Relaxed structures: Ia-3 Sc2O3(110) on Fm-3m SrTe(100)

2 cells of Sc2O3(110) on 6 of SrTe(100), with [001] along [011]; the film is strained by +1.8% and −4.0% in the plane and +1.2% along its normal. The learned potential PET-MAD placed the film on the substrate, for up to three pairs of terminations. DFT then relaxed up to 6 Å on each side of the interface, with the rest of the substrate held and the rest of the film rigid, and the same atoms of each slab alone.

The interface (144 O, 96 Sc, 36 Sr and 36 Te atoms), relaxed in r2SCAN+rVV10:
312
Lattice="9.446 0 0 0 14.169 0 0 0 53.76" pbc="T T F"
Te 0.004 0.004 7.415
Te 4.727 0.004 7.415
Te 0.004 4.727 7.415
Te 4.727 4.727 7.415
Te 0.004 9.45 7.415
Te 4.727 9.45 7.415
Sr 2.368 2.364 7.541
Sr 7.091 2.364 7.541
Sr 2.368 7.087 7.541
Sr 7.091 7.087 7.541
Sr 2.368 11.81 7.541
Sr 7.091 11.81 7.541
Sr 0.007 0.005 10.757
Sr 4.73 0.005 10.757
Te 2.365 2.365 10.8
Te 7.088 2.365 10.8
Sr 0.007 4.728 10.757
Sr 4.73 4.728 10.757
Te 2.365 7.089 10.8
Te 7.088 7.089 10.8
Sr 0.007 9.45 10.757
Sr 4.73 9.45 10.757
Te 2.365 11.812 10.8
Te 7.088 11.812 10.8
Te 0 0 14.107
Te 4.723 0 14.107
Sr 2.361 2.361 14.107
Sr 7.085 2.361 14.107
Te 0 4.723 14.107
Te 4.723 4.723 14.107
Sr 2.361 7.085 14.107
Sr 7.085 7.085 14.107
Te 0 9.446 14.107
Te 4.723 9.446 14.107
Sr 2.361 11.807 14.107
Sr 7.085 11.807 14.107
Sr 0 0 17.447
Sr 4.723 0 17.447
Te 2.361 2.361 17.447
Te 7.085 2.361 17.447
Sr 0 4.723 17.447
Sr 4.723 4.723 17.447
Te 2.361 7.085 17.447
Te 7.085 7.085 17.447
Sr 0 9.446 17.447
Sr 4.723 9.446 17.447
Te 2.361 11.807 17.447
Te 7.085 11.807 17.447
Sr 2.342 7.088 20.743
Sr 7.103 7.095 20.677
Te 4.722 9.432 20.742
Sr 2.373 11.789 20.7
Sr 7.082 11.789 20.687
Sr 7.079 2.317 20.835
Sr 2.377 2.356 20.781
Te 4.734 4.72 20.842
Te 0.007 9.446 20.8
Te 0.017 14.142 20.788
Te 9.439 4.715 20.873
Te 4.716 14.149 20.877
Te 7.078 7.178 23.863
Te 2.38 11.661 23.933
Te 7.077 11.738 23.919
Te 2.408 7.127 24.043
Te 2.332 2.423 24.09
Sr 4.7 9.424 24.091
Sr 0.027 13.959 24.143
Te 7.198 2.194 24.19
Sr 4.856 4.802 24.273
Sr 9.419 4.922 24.336
Sr 9.399 9.483 24.468
Sr 4.55 13.89 24.628
O 5.334 5.834 26.596
O 1.337 9.699 26.633
O 0.599 13.221 26.559
O 7.993 9.351 26.665
O 5.335 9.583 26.674
Sc 6.705 11.063 26.678
Sc 2.108 3.804 26.827
Sc 6.63 7.741 26.759
O 5.934 13.068 26.805
O 1.19 5.672 26.856
Sc 1.815 7.693 26.882
Sc 2.126 11.685 26.939
O 3.239 13.446 26.886
Sc 1.847 0.76 26.992
Sc 6.595 0.856 27.001
O 6.063 2.767 26.982
O 7.954 6.301 27.041
O 3.287 2.135 27.118
O 0.666 2.537 27.05
Sc 6.856 4.557 27.244
O 8.047 0.635 28.247
O 3.297 7.715 28.154
Sc 9.278 9.796 28.195
O 7.846 11.48 28.287
Sc 4.601 2.76 28.426
O 3.195 4.438 28.394
O 3.716 11.227 28.381
Sc 4.535 13.138 28.448
Sc 9.285 5.97 28.495
Sc 4.535 6.061 28.495
Sc 9.242 13.099 28.471
O 8.421 4.106 28.567
O 0.675 7.897 28.569
O 5.437 0.843 28.696
O 5.906 7.712 28.705
Sc 4.524 9.349 28.682
O 1.069 11.471 28.731
O 1.141 0.529 28.867
Sc 9.248 2.247 28.854
O 5.795 4.509 28.965
Sc 6.929 0.421 30.107
Sc 2.185 7.555 30.065
O 8.438 9.511 30.121
O 3.178 13.35 30.146
O 3.68 2.433 30.219
O 1.069 5.728 30.226
O 7.902 6.288 30.175
O 5.786 12.784 30.203
Sc 2.524 4.291 30.34
O 5.775 9.884 30.334
Sc 7.249 11.335 30.298
Sc 2.537 11.367 30.257
O 1.073 2.815 30.403
Sc 7.289 4.293 30.352
O 3.677 6.157 30.442
O 3.168 9.364 30.362
O 8.425 13.155 30.416
O 7.88 2.243 30.478
Sc 6.918 8.061 30.514
Sc 2.201 0.971 30.567
O 5.79 4.173 31.732
O 1.067 11.258 31.732
O 5.933 0.857 31.813
Sc 9.276 6.285 31.806
O 1.21 7.941 31.813
Sc 4.553 13.37 31.806
O 0.689 0.586 31.978
Sc 4.556 2.497 32.047
Sc 9.278 2.497 32.047
O 5.412 7.67 31.978
Sc 4.555 9.581 32.047
Sc 9.279 9.581 32.047
O 8.422 4.408 32.117
O 3.699 11.493 32.117
O 3.178 4.137 32.28
Sc 4.559 5.793 32.288
O 7.901 11.222 32.28
Sc 9.283 12.877 32.288
O 3.322 0.819 32.362
O 8.045 7.904 32.362
Sc 6.917 4.016 33.558
Sc 2.193 11.1 33.558
O 8.039 2.186 33.717
O 1.214 2.731 33.673
O 0.693 5.972 33.671
O 3.316 9.271 33.717
O 5.937 9.815 33.673
O 5.416 13.056 33.671
Sc 1.848 0.728 33.808
Sc 6.577 0.725 33.808
Sc 1.854 7.81 33.808
Sc 6.571 7.812 33.808
O 5.42 2.556 33.946
O 5.936 5.808 33.942
O 3.323 6.352 33.898
O 0.697 9.64 33.946
O 1.213 12.892 33.942
O 8.046 13.436 33.898
Sc 2.194 4.522 34.057
Sc 6.917 11.607 34.057
O 3.319 0.635 35.254
Sc 9.281 2.741 35.327
O 7.909 4.396 35.335
O 8.042 7.72 35.254
Sc 4.558 9.826 35.327
O 3.186 11.481 35.335
O 3.7 4.134 35.5
O 8.423 11.218 35.5
O 0.689 0.862 35.64
Sc 4.557 6.039 35.57
Sc 9.281 6.039 35.569
O 5.412 7.946 35.64
Sc 4.558 13.123 35.569
Sc 9.28 13.124 35.57
O 5.926 0.598 35.803
Sc 4.553 2.251 35.811
O 1.203 7.683 35.803
Sc 9.277 9.336 35.811
O 1.071 4.358 35.885
O 5.794 11.442 35.885
Sc 2.196 0.472 37.08
Sc 6.919 7.556 37.08
O 8.415 2.436 37.193
O 5.79 5.726 37.24
O 3.175 6.271 37.196
O 3.692 9.521 37.193
O 1.067 12.81 37.24
O 7.898 13.355 37.196
Sc 2.543 4.268 37.331
Sc 7.259 4.268 37.331
Sc 2.536 11.353 37.331
Sc 7.266 11.352 37.331
O 5.796 2.806 37.423
O 1.073 9.891 37.423
O 3.174 2.264 37.465
O 8.419 6.105 37.467
O 7.897 9.348 37.465
O 3.696 13.19 37.467
Sc 6.918 0.979 37.58
Sc 2.195 8.063 37.58
O 1.067 4.173 38.777
O 5.79 11.258 38.777
O 1.21 0.857 38.858
Sc 4.553 6.285 38.851
O 5.933 7.941 38.858
Sc 9.276 13.37 38.851
O 5.412 0.586 39.023
O 0.689 7.67 39.023
Sc 4.555 2.497 39.092
Sc 9.279 2.497 39.091
Sc 4.556 9.581 39.091
Sc 9.278 9.581 39.092
O 3.699 4.408 39.162
O 8.422 11.493 39.162
O 7.901 4.137 39.325
Sc 9.283 5.793 39.333
O 3.178 11.222 39.325
Sc 4.559 12.877 39.333
O 8.045 0.819 39.407
O 3.322 7.904 39.407
Sc 2.193 4.016 40.603
Sc 6.917 11.1 40.603
O 5.937 2.731 40.717
O 5.416 5.972 40.716
O 1.214 9.815 40.717
O 0.693 13.056 40.716
O 3.316 2.186 40.762
O 8.039 9.271 40.762
Sc 1.854 0.725 40.853
Sc 6.571 0.728 40.853
O 8.046 6.352 40.943
Sc 1.848 7.812 40.853
Sc 6.577 7.81 40.853
O 3.323 13.436 40.943
O 0.697 2.556 40.991
O 1.213 5.808 40.987
O 5.42 9.64 40.991
O 5.936 12.892 40.987
Sc 6.917 4.522 41.102
Sc 2.194 11.607 41.102
O 8.037 0.642 42.285
O 3.314 7.726 42.285
Sc 4.551 2.749 42.359
O 3.174 4.388 42.37
Sc 9.274 9.834 42.359
O 7.897 11.472 42.37
O 8.427 4.135 42.538
O 3.704 11.219 42.538
Sc 4.552 6.034 42.573
Sc 9.277 6.035 42.582
Sc 4.554 13.12 42.582
Sc 9.275 13.118 42.573
O 5.399 0.87 42.66
O 0.675 7.954 42.66
Sc 9.264 2.232 42.798
Sc 4.541 9.317 42.798
O 1.195 0.584 42.851
O 5.799 4.369 42.93
O 5.918 7.668 42.851
O 1.076 11.454 42.93
Sc 6.863 0.464 44.117
Sc 2.14 7.549 44.117
O 3.651 2.424 44.207
O 1.067 5.737 44.217
O 8.374 9.508 44.207
O 5.79 12.822 44.217
O 7.884 6.285 44.252
O 3.161 13.37 44.252
Sc 2.494 4.26 44.386
Sc 7.27 4.306 44.423
O 3.677 6.079 44.446
Sc 7.217 11.345 44.386
Sc 2.547 11.391 44.423
O 8.4 13.164 44.446
O 7.863 2.287 44.47
O 1.038 2.76 44.467
O 3.14 9.371 44.47
O 5.761 9.845 44.467
Sc 2.118 0.934 44.756
Sc 6.841 8.018 44.756
O 5.897 0.866 45.832
O 5.819 4.201 45.828
Sc 9.23 6.358 45.806
O 1.174 7.951 45.832
O 1.096 11.285 45.828
Sc 4.507 13.442 45.806
Sc 9.181 2.491 45.929
Sc 4.458 9.575 45.929
Sc 4.536 2.451 45.982
Sc 9.259 9.536 45.982
O 0.492 0.585 46.123
O 8.712 4.409 46.139
Sc 4.575 5.675 46.142
O 5.215 7.669 46.123
O 3.989 11.494 46.139
Sc 9.298 12.76 46.142
O 3.224 4.175 46.305
O 7.947 11.26 46.305
O 3.35 0.848 46.379
O 8.073 7.932 46.379

The strained slab of Ia-3 Sc2O3(110) alone (144 O and 96 Sc atoms), relaxed in r2SCAN+rVV10:
240
Lattice="9.446 0 0 0 14.169 0 0 0 33.6" pbc="T T F"
O 5.401 6.021 6.94
O 0.678 13.106 6.94
O 3.265 2.242 7.031
O 6.194 2.69 7.005
O 7.988 9.326 7.031
O 1.472 9.775 7.005
Sc 2.035 3.882 7.053
O 1.321 5.819 7.126
Sc 6.758 10.967 7.053
O 6.044 12.903 7.126
Sc 1.853 0.679 7.21
Sc 6.524 0.719 7.234
O 0.669 2.502 7.212
Sc 1.802 7.804 7.234
Sc 6.576 7.763 7.21
O 5.392 9.587 7.212
O 7.961 6.338 7.309
O 3.239 13.423 7.309
Sc 6.849 4.586 7.395
Sc 2.126 11.671 7.395
O 8.025 0.62 8.476
Sc 4.567 2.726 8.498
O 3.302 7.705 8.476
Sc 9.29 9.81 8.498
O 3.156 4.372 8.623
O 7.879 11.457 8.623
Sc 9.285 5.981 8.738
Sc 4.562 13.066 8.739
O 8.432 4.115 8.774
Sc 4.526 6.024 8.765
O 3.71 11.199 8.774
Sc 9.249 13.108 8.765
O 5.412 0.835 8.878
O 0.689 7.92 8.878
O 1.163 0.569 9.1
Sc 9.244 2.245 9.055
O 5.785 4.395 9.119
O 5.886 7.653 9.1
Sc 4.521 9.33 9.055
O 1.062 11.48 9.119
Sc 6.926 0.433 10.36
O 3.722 2.41 10.415
O 7.912 6.262 10.441
Sc 2.203 7.518 10.36
O 8.445 9.495 10.415
O 3.19 13.347 10.441
O 1.08 5.708 10.49
O 5.803 12.793 10.49
Sc 2.535 4.249 10.598
Sc 7.279 4.273 10.58
Sc 7.258 11.334 10.598
Sc 2.556 11.357 10.58
O 7.891 2.244 10.71
O 1.073 2.8 10.655
O 3.692 6.102 10.712
O 3.168 9.329 10.71
O 5.796 9.885 10.655
O 8.415 13.187 10.712
Sc 2.216 0.965 10.823
Sc 6.939 8.049 10.823
O 5.799 4.159 12.005
O 1.076 11.244 12.005
O 5.942 0.843 12.086
Sc 9.285 6.271 12.079
O 1.219 7.927 12.086
Sc 4.562 13.356 12.079
O 0.698 0.572 12.251
Sc 4.565 2.482 12.32
Sc 9.287 2.482 12.321
O 5.421 7.656 12.251
Sc 4.564 9.567 12.321
Sc 9.288 9.567 12.32
O 8.431 4.394 12.39
O 3.708 11.479 12.39
O 3.33 0.805 12.635
O 3.187 4.123 12.553
Sc 4.568 5.779 12.561
O 8.053 7.889 12.635
O 7.91 11.208 12.553
Sc 9.291 12.863 12.561
Sc 6.925 4.002 13.831
Sc 2.202 11.086 13.831
O 1.223 2.717 13.946
O 0.702 5.958 13.944
O 5.946 9.801 13.946
O 5.425 13.042 13.944
O 8.047 2.172 13.991
O 3.324 9.257 13.991
Sc 1.857 0.714 14.081
Sc 6.586 0.711 14.081
Sc 1.863 7.795 14.081
Sc 6.58 7.798 14.081
O 5.428 2.541 14.219
O 5.945 5.794 14.215
O 3.332 6.338 14.171
O 0.705 9.626 14.219
O 1.222 12.878 14.215
O 8.055 13.422 14.171
Sc 2.202 4.508 14.33
Sc 6.925 11.593 14.33
O 3.328 0.621 15.527
O 8.051 7.705 15.527
Sc 9.29 2.727 15.6
O 7.917 4.382 15.608
Sc 4.567 9.812 15.6
O 3.194 11.466 15.608
O 3.708 4.12 15.773
Sc 4.566 6.025 15.843
Sc 9.289 6.024 15.842
O 8.431 11.204 15.773
Sc 4.566 13.109 15.842
Sc 9.289 13.11 15.843
O 0.697 0.848 15.913
O 5.42 7.932 15.913
O 5.935 0.584 16.076
Sc 4.562 2.237 16.084
O 1.212 7.668 16.076
Sc 9.285 9.322 16.084
O 1.079 4.343 16.158
O 5.802 11.428 16.158
Sc 2.204 0.457 17.353
Sc 6.927 7.542 17.353
O 8.423 2.422 17.466
O 5.798 5.712 17.513
O 3.183 6.256 17.469
O 3.7 9.507 17.466
O 1.075 12.796 17.513
O 7.906 13.341 17.469
Sc 2.552 4.254 17.604
Sc 7.268 4.254 17.604
Sc 2.545 11.339 17.604
Sc 7.275 11.338 17.604
O 3.183 2.249 17.738
O 5.804 2.792 17.697
O 8.428 6.091 17.74
O 7.906 9.334 17.738
O 1.081 9.877 17.697
O 3.705 13.176 17.74
Sc 6.926 0.965 17.853
Sc 2.203 8.049 17.853
O 1.076 4.159 19.05
O 5.799 11.244 19.05
O 1.219 0.843 19.131
Sc 4.562 6.271 19.124
O 5.942 7.927 19.131
Sc 9.285 13.356 19.124
O 5.421 0.572 19.296
O 0.698 7.656 19.296
Sc 4.564 2.482 19.365
Sc 9.288 2.482 19.365
O 3.708 4.394 19.435
Sc 4.565 9.567 19.365
Sc 9.287 9.567 19.365
O 8.431 11.479 19.435
O 7.91 4.123 19.598
Sc 9.291 5.779 19.606
O 3.187 11.208 19.598
Sc 4.568 12.863 19.606
O 8.053 0.805 19.68
O 3.33 7.889 19.68
Sc 2.202 4.002 20.876
Sc 6.925 11.086 20.876
O 3.324 2.172 21.035
O 5.946 2.717 20.99
O 5.425 5.958 20.989
O 8.047 9.257 21.035
O 1.223 9.801 20.99
O 0.702 13.042 20.989
Sc 1.863 0.711 21.126
Sc 6.58 0.714 21.126
Sc 1.857 7.798 21.126
Sc 6.586 7.795 21.126
O 8.055 6.338 21.216
O 3.332 13.422 21.216
O 0.705 2.541 21.264
O 1.222 5.794 21.26
O 5.428 9.626 21.264
O 5.945 12.878 21.26
Sc 6.925 4.508 21.375
Sc 2.202 11.593 21.375
O 8.046 0.628 22.558
Sc 4.56 2.735 22.633
O 3.183 4.373 22.643
O 3.323 7.712 22.558
Sc 9.283 9.82 22.633
O 7.906 11.458 22.643
O 8.435 4.12 22.811
Sc 4.56 6.019 22.846
O 3.712 11.205 22.811
Sc 9.283 13.104 22.846
O 5.407 0.856 22.933
Sc 9.285 6.021 22.855
O 0.684 7.94 22.933
Sc 4.562 13.106 22.855
O 1.204 0.569 23.124
Sc 9.273 2.218 23.072
O 5.927 7.654 23.124
Sc 4.55 9.303 23.072
O 5.807 4.355 23.203
O 1.084 11.439 23.203
Sc 6.872 0.45 24.39
Sc 2.149 7.535 24.39
O 3.66 2.41 24.48
O 1.075 5.723 24.49
O 7.893 6.271 24.525
O 8.383 9.494 24.48
O 5.798 12.808 24.49
O 3.17 13.356 24.525
O 7.872 2.273 24.743
O 1.046 2.746 24.74
Sc 2.503 4.246 24.659
Sc 7.279 4.292 24.696
O 3.686 6.065 24.719
O 3.149 9.357 24.743
O 5.769 9.831 24.74
Sc 7.226 11.33 24.659
Sc 2.555 11.376 24.696
O 8.409 13.15 24.719
Sc 2.126 0.92 25.029
Sc 6.849 8.004 25.029
O 5.905 0.852 26.105
O 5.828 4.186 26.101
Sc 9.239 6.343 26.079
O 1.182 7.936 26.105
O 1.105 11.271 26.101
Sc 4.516 13.428 26.079
Sc 9.19 2.477 26.202
Sc 4.467 9.561 26.202
Sc 4.545 2.437 26.255
Sc 9.268 9.522 26.255
O 0.5 0.571 26.396
O 8.721 4.395 26.412
Sc 4.583 5.661 26.416
O 5.223 7.655 26.396
O 3.998 11.479 26.412
Sc 9.306 12.745 26.416
O 3.233 4.161 26.578
O 7.956 11.245 26.578
O 3.358 0.834 26.652
O 8.081 7.918 26.652

The interface (144 O, 96 Sc, 36 Sr and 36 Te atoms), relaxed in r2SCAN+rVV10:
312
Lattice="9.446 0 0 0 14.169 0 0 0 51.84" pbc="T T F"
Te 0.004 0.004 6.508
Te 4.727 0.004 6.508
Te 0.004 4.727 6.508
Te 4.727 4.727 6.508
Te 0.004 9.45 6.508
Te 4.727 9.45 6.508
Sr 2.368 2.364 6.634
Sr 7.091 2.364 6.634
Sr 2.368 7.087 6.634
Sr 7.091 7.087 6.634
Sr 2.368 11.81 6.634
Sr 7.091 11.81 6.634
Sr 0.007 0.005 9.85
Sr 4.73 0.005 9.85
Sr 0.007 4.728 9.85
Sr 4.73 4.728 9.85
Sr 0.007 9.45 9.85
Sr 4.73 9.45 9.85
Te 2.365 2.365 9.893
Te 7.088 2.365 9.893
Te 2.365 7.089 9.893
Te 7.088 7.089 9.893
Te 2.365 11.812 9.893
Te 7.088 11.812 9.893
Te 0 0 13.2
Te 4.723 0 13.2
Sr 2.361 2.361 13.2
Sr 7.085 2.361 13.2
Te 0 4.723 13.2
Te 4.723 4.723 13.2
Sr 2.361 7.085 13.2
Sr 7.085 7.085 13.2
Te 0 9.446 13.2
Te 4.723 9.446 13.2
Sr 2.361 11.807 13.2
Sr 7.085 11.807 13.2
Sr 0 0 16.539
Sr 4.723 0 16.539
Te 2.361 2.361 16.539
Te 7.085 2.361 16.539
Sr 0 4.723 16.539
Sr 4.723 4.723 16.539
Te 2.361 7.085 16.539
Te 7.085 7.085 16.539
Sr 0 9.446 16.539
Sr 4.723 9.446 16.539
Te 2.361 11.807 16.539
Te 7.085 11.807 16.539
Sr 7.061 7.096 19.748
Sr 2.355 2.353 19.824
Sr 7.1 2.37 19.814
Te 0.007 4.732 19.824
Sr 2.39 7.085 19.817
Te 4.73 0.019 19.892
Te 4.72 4.71 19.882
Te 0.018 9.444 19.901
Te 4.712 9.423 19.938
Sr 2.387 11.799 19.939
Sr 7.075 11.781 19.862
Te 9.442 14.15 20.012
Te 7.129 6.997 22.929
Te 2.285 2.342 23.093
Te 7.137 2.544 23.08
Sr 0.108 4.753 23.106
Te 2.301 7.042 23.079
Te 6.914 11.701 23.101
Sr 4.83 0.2 23.264
Sr 9.393 9.394 23.304
Sr 4.753 4.749 23.391
Te 2.508 11.812 23.386
Sr 9.246 0.017 23.641
Sr 4.709 9.15 23.669
O 4.318 0.897 25.586
O 3.718 4.79 25.567
O 8.68 8.672 25.647
Sc 7.252 7.096 25.776
O 8.559 11.986 25.772
O 8.029 1.109 25.894
Sc 2.367 3.261 25.93
O 6.527 5.032 25.913
O 3.217 8.483 25.88
Sc 2.63 13.984 25.906
Sc 7.343 3.077 26.026
O 1.11 4.833 26.019
O 5.991 8.612 26.042
Sc 7.293 10.39 26.006
Sc 2.568 6.486 26.089
Sc 2.576 10.387 26.187
O 1.437 1.362 26.263
O 5.96 11.849 26.358
O 1.781 12.224 26.381
Sc 7.282 13.45 26.366
Sc 4.949 4.68 27.266
O 6.069 2.845 27.526
O 8.71 3.345 27.489
O 8.148 6.672 27.524
Sc 0.194 11.788 27.508
Sc 4.62 1.333 27.59
Sc 9.342 1.321 27.634
Sc 4.57 8.478 27.582
Sc 9.316 8.48 27.647
O 3.958 10.482 27.611
O 3.413 3.146 27.682
O 3.947 6.477 27.677
O 1.331 6.986 27.733
O 1.325 9.927 27.671
O 3.473 13.731 27.675
O 8.136 10.261 27.84
Sc 0.214 5.196 27.869
O 8.654 13.55 27.924
O 6.052 14.097 27.909
Sc 4.964 12.278 28.022
O 1.337 1.283 29.131
O 6.04 8.356 29.076
Sc 7.288 3.404 29.201
O 5.889 5.05 29.161
O 1.72 4.778 29.32
Sc 2.58 10.492 29.269
O 1.216 12.152 29.275
Sc 2.575 6.69 29.412
Sc 7.274 6.693 29.431
O 6.465 11.864 29.423
O 8.16 1.551 29.508
O 3.425 8.579 29.482
Sc 2.584 13.798 29.496
Sc 7.289 13.81 29.506
Sc 2.583 2.894 29.645
O 3.955 1.286 29.669
O 8.53 5.007 29.704
O 8.658 8.312 29.672
Sc 7.282 9.971 29.692
O 3.803 12.088 29.806
Sc 0.206 1.125 30.943
Sc 4.929 8.21 30.943
O 6.425 3.09 31.056
O 3.8 6.38 31.104
O 1.185 6.925 31.06
O 1.702 10.175 31.056
O 8.523 13.464 31.104
O 5.908 14.009 31.06
Sc 0.553 4.922 31.194
Sc 5.269 4.922 31.195
Sc 0.546 12.007 31.195
Sc 5.276 12.006 31.194
O 1.184 2.917 31.328
O 3.806 3.46 31.287
O 6.429 6.759 31.331
O 5.907 10.002 31.328
O 8.529 10.545 31.287
O 1.706 13.844 31.331
Sc 4.928 1.633 31.443
Sc 0.204 8.717 31.443
O 8.523 4.827 32.64
O 3.8 11.912 32.64
O 8.666 1.511 32.722
Sc 2.563 6.939 32.715
O 3.943 8.595 32.722
Sc 7.286 14.024 32.715
O 3.422 1.24 32.886
O 8.145 8.324 32.886
Sc 2.565 3.151 32.956
Sc 7.289 3.151 32.955
O 1.709 5.062 33.026
Sc 2.566 10.235 32.955
Sc 7.288 10.235 32.956
O 6.432 12.146 33.026
O 5.911 4.791 33.188
Sc 7.292 6.447 33.197
O 1.188 11.876 33.188
Sc 2.569 13.531 33.197
O 6.055 1.473 33.27
O 1.332 8.557 33.27
Sc 0.203 4.67 34.466
Sc 4.926 11.754 34.466
O 1.325 2.84 34.626
O 3.947 3.385 34.581
O 3.426 6.626 34.579
O 6.048 9.925 34.626
O 8.67 10.469 34.581
O 8.149 13.71 34.579
Sc 4.581 1.382 34.717
Sc 9.31 1.379 34.717
Sc 4.587 8.463 34.717
Sc 9.304 8.466 34.717
O 6.056 7.006 34.806
O 1.333 14.09 34.806
O 8.152 3.209 34.855
O 8.669 6.462 34.85
O 3.43 10.294 34.855
O 3.946 13.546 34.85
Sc 4.927 5.176 34.965
Sc 0.204 12.261 34.965
O 6.052 1.289 36.162
Sc 2.568 3.395 36.236
O 1.196 5.05 36.243
O 1.329 8.373 36.162
Sc 7.291 10.48 36.236
O 5.919 12.135 36.243
O 6.432 4.788 36.408
O 1.709 11.872 36.408
O 3.422 1.516 36.548
Sc 2.567 6.692 36.478
Sc 7.29 6.693 36.478
O 8.145 8.6 36.548
Sc 2.567 13.778 36.478
Sc 7.29 13.777 36.478
O 8.659 1.252 36.712
Sc 7.286 2.905 36.719
O 3.936 8.336 36.712
Sc 2.563 9.99 36.719
O 3.803 5.012 36.793
O 8.526 12.096 36.793
Sc 4.929 1.125 37.988
Sc 0.206 8.21 37.988
O 1.702 3.09 38.101
O 8.523 6.38 38.149
O 5.908 6.925 38.105
O 6.425 10.175 38.101
O 3.8 13.464 38.149
O 1.185 14.009 38.105
Sc 0.546 4.922 38.24
Sc 5.276 4.922 38.239
Sc 0.553 12.006 38.239
Sc 5.269 12.007 38.24
O 8.529 3.46 38.332
O 3.806 10.545 38.332
O 5.907 2.917 38.373
O 1.706 6.759 38.376
O 1.184 10.002 38.373
O 6.429 13.844 38.376
Sc 0.204 1.633 38.488
Sc 4.928 8.717 38.488
O 3.8 4.827 39.685
O 8.523 11.912 39.685
O 3.943 1.511 39.767
Sc 7.286 6.939 39.759
O 8.666 8.595 39.767
Sc 2.563 14.024 39.759
O 8.145 1.24 39.931
O 3.422 8.324 39.931
Sc 2.566 3.151 40
Sc 7.288 3.151 40.001
Sc 2.565 10.235 40.001
Sc 7.289 10.235 40
O 6.432 5.062 40.071
O 1.709 12.146 40.071
O 1.188 4.791 40.233
Sc 2.569 6.447 40.241
O 5.911 11.876 40.233
Sc 7.292 13.531 40.241
O 1.332 1.473 40.315
O 6.055 8.557 40.315
Sc 4.914 4.669 41.492
Sc 0.191 11.754 41.492
O 8.685 3.389 41.611
O 8.166 6.616 41.607
O 3.962 10.473 41.611
O 3.443 13.701 41.607
Sc 4.595 1.384 41.715
Sc 9.298 1.361 41.735
O 6.056 2.833 41.663
Sc 4.575 8.445 41.735
Sc 9.318 8.468 41.715
O 1.333 9.917 41.663
O 1.329 7.008 41.828
O 6.052 14.093 41.828
O 3.41 3.218 41.904
O 3.943 6.456 41.873
O 8.133 10.303 41.904
O 8.666 13.541 41.873
Sc 0.203 5.199 41.953
Sc 4.926 12.283 41.953
O 1.349 1.24 43.196
O 5.967 5.059 43.219
O 6.072 8.325 43.196
O 1.244 12.144 43.219
Sc 7.328 3.383 43.263
Sc 2.605 10.467 43.263
O 1.722 4.798 43.441
O 6.445 11.883 43.441
O 8.145 1.516 43.544
O 3.422 8.601 43.544
Sc 2.572 6.733 43.577
Sc 7.333 6.694 43.554
Sc 2.61 13.778 43.554
Sc 7.295 13.818 43.577
O 3.979 1.258 43.694
O 8.703 8.343 43.694
Sc 2.564 2.908 43.821
O 8.551 5.007 43.843
Sc 7.287 9.993 43.821
O 3.828 12.092 43.843
Sc 0.288 1.046 44.922
Sc 5.011 8.13 44.922
O 3.888 6.38 45.019
O 8.611 13.464 45.019
O 6.465 3.129 45.107
Sc 0.607 4.914 45.087
Sc 5.271 4.953 45.099
O 1.742 10.214 45.107
Sc 0.548 12.037 45.099
Sc 5.33 11.999 45.087
O 1.094 6.897 45.198
O 5.817 13.982 45.198
Sc 5.099 1.749 45.262
O 0.942 2.944 45.312
O 3.866 3.392 45.285
Sc 0.376 8.833 45.262
O 5.665 10.028 45.312
O 8.589 10.477 45.285
O 6.453 6.7 45.373
O 1.73 13.785 45.373
